Relaxed structures: YSc0.25In0.75O3/Na0.5Ag0.5TaO3 on Sr0.5Pb0.5TiO3(001)

Each layer is strained to the substrate's lattice, and an alloy is one ordered cell. In a superlattice, the layers' middles were held while the interfaces relaxed.

Bulk Na0.5Ag0.5TaO3, strained in its (001) plane, started from a⁻a⁻c⁺ tilts (Na0.5Ag0.5TaO3), relaxed in r2SCAN:
{"group": "P2_1/m", "cell": {"a": 5.544, "b": 7.825, "c": 5.544, "beta": 90.0}, "sites": [["Ag", "2e", 0.0057, 0.75, 0.4941], ["Na", "2e", 0.4966, 0.25, 0.0036], ["O", "2e", 0.037, 0.75, 0.0455], ["O", "2e", 0.4538, 0.75, 0.464], ["O", "4f", 0.222, 0.0412, 0.278], ["O", "4f", 0.2869, 0.0004, 0.7869], ["Ta", "2a", 0, 0, 0], ["Ta", "2d", 0.5, 0, 0.5]]}

Bulk Na0.5Ag0.5TaO3, strained in its (001) plane, started from a⁻a⁻c⁻ tilts (Na0.5Ag0.5TaO3), relaxed in r2SCAN:
{"group": "P2/c", "cell": {"a": 5.544, "b": 5.544, "c": 7.814, "beta": 90.61}, "sites": [["Ag", "2f", 0.5, 0.0011, 0.25], ["Na", "2e", 0, 0.5, 0.75], ["O", "2e", 0, 0.0624, 0.75], ["O", "2f", 0.5, 0.4373, 0.75], ["O", "4g", 0.2198, 0.2802, 0.47], ["O", "4g", 0.2736, 0.227, 0.0329], ["Ta", "2a", 0, 0, 0], ["Ta", "2b", 0.5, 0.5, 0]]}

A superlattice of the two layers (6 Ag, 10 In, 5 Na, 72 O, 3 Sc, 11 Ta and 13 Y atoms), relaxed in r2SCAN:
120
Lattice="5.544 0 0 0 5.544 0 -0.0429 0.0283 48.2871" pbc="T T T"
Ta 5.453 5.507 0.008
O 3.752 0.8 0.14
O 4.688 3.712 0.15
O 0.353 0.144 1.894
Ag 0.019 2.639 1.969
O 2.426 2.745 2.01
Na 2.754 5.523 2.111
O 4.344 4.044 3.592
O 4.023 1.234 3.808
Ta 2.77 2.786 3.883
Ta 0.022 5.528 3.928
O 1.627 4.41 4.031
O 1.268 1.544 4.228
Na 2.771 0.04 5.888
Ag 5.508 2.796 5.862
O 3.059 2.943 5.882
O 5.308 5.329 5.863
O 1.231 1.541 7.503
O 3.954 1.182 7.828
Ta 2.772 2.772 7.825
O 1.59 4.362 7.822
Ta 0 5.544 7.825
O 4.313 4.003 8.148
O 0.205 0.252 9.781
O 2.516 2.572 9.781
Ag 0.032 2.739 9.781
Na 2.791 5.524 9.781
O 4.313 4.003 11.415
O 3.954 1.182 11.734
Ta 2.772 2.772 11.738
O 1.59 4.362 11.741
Ta 0 5.544 11.738
O 1.231 1.541 12.06
Na 2.753 0.02 13.694
Ag 5.512 2.805 13.694
O 3.028 2.972 13.694
O 5.339 5.292 13.694
O 1.246 1.543 15.33
Ta 2.762 2.803 15.641
O 1.603 4.381 15.573
O 3.98 1.215 15.725
Ta 0.002 5.55 15.65
O 4.308 4.023 15.965
Na 2.749 0.02 17.513
O 0.316 0.15 17.606
Ag 0.031 2.705 17.571
O 2.417 2.687 17.6
O 4.355 3.952 19.151
O 3.881 1.105 19.331
Ta 2.796 2.877 19.549
Ta 5.468 0.071 19.564
O 1.245 1.485 19.907
O 1.662 4.419 19.881
O 3.263 2.615 21.386
O 4.952 5.356 21.432
Y 2.688 0.365 21.567
Ag -0.002 2.995 21.758
O 1.258 1.596 22.892
O 2.02 4.65 23.2
In 0.125 5.493 23.609
In 2.794 2.789 23.65
O 3.988 1.138 24.142
O 4.517 3.898 24.319
Y 2.94 5.247 25.577
O 0.818 0.367 25.664
Y 5.446 2.452 25.721
O 2.044 3.124 25.707
O 3.854 1.124 27.049
O 4.463 3.837 27.161
Sc 2.786 2.789 27.703
In 0.008 5.553 27.7
O 1.115 1.713 28.268
O 1.704 4.432 28.323
Y 2.634 0.33 29.734
O 3.529 2.432 29.71
Y 0.12 3.104 29.699
O 4.757 5.206 29.762
O 1.071 1.69 31.137
O 1.676 4.464 31.162
In 2.756 2.783 31.815
In -0.016 5.555 31.815
O 3.835 1.102 32.467
O 4.44 3.876 32.492
O 0.755 0.365 33.872
Y 5.401 2.467 33.92
O 1.994 3.128 33.923
Y 2.878 5.234 33.9
O 3.807 1.118 35.337
O 4.418 3.85 35.363
Sc 2.749 2.787 35.933
In -0.023 5.559 35.933
O 1.079 1.725 36.502
O 1.691 4.457 36.528
O 3.504 2.447 37.943
Y 0.097 3.107 37.946
Y 2.62 0.34 37.965
O 4.743 5.21 37.994
O 1.057 1.698 39.377
O 1.663 4.472 39.404
In 2.74 2.79 40.054
In -0.03 5.563 40.052
O 3.83 1.12 40.722
O 4.415 3.894 40.753
O 0.752 0.371 42.112
Y 2.875 5.235 42.147
Y 5.371 2.467 42.172
O 1.968 3.133 42.169
O 3.801 1.108 43.592
O 4.401 3.842 43.638
Sc 2.702 2.772 44.171
In -0.009 5.546 44.16
O 1.055 1.709 44.773
O 1.677 4.441 44.803
O 3.416 2.469 46.162
Y 0.037 3.082 46.226
Y 2.626 0.31 46.258
O 4.817 5.258 46.26
O 1.004 1.495 47.627
O 1.511 4.411 47.658
In 2.761 2.784 48.248
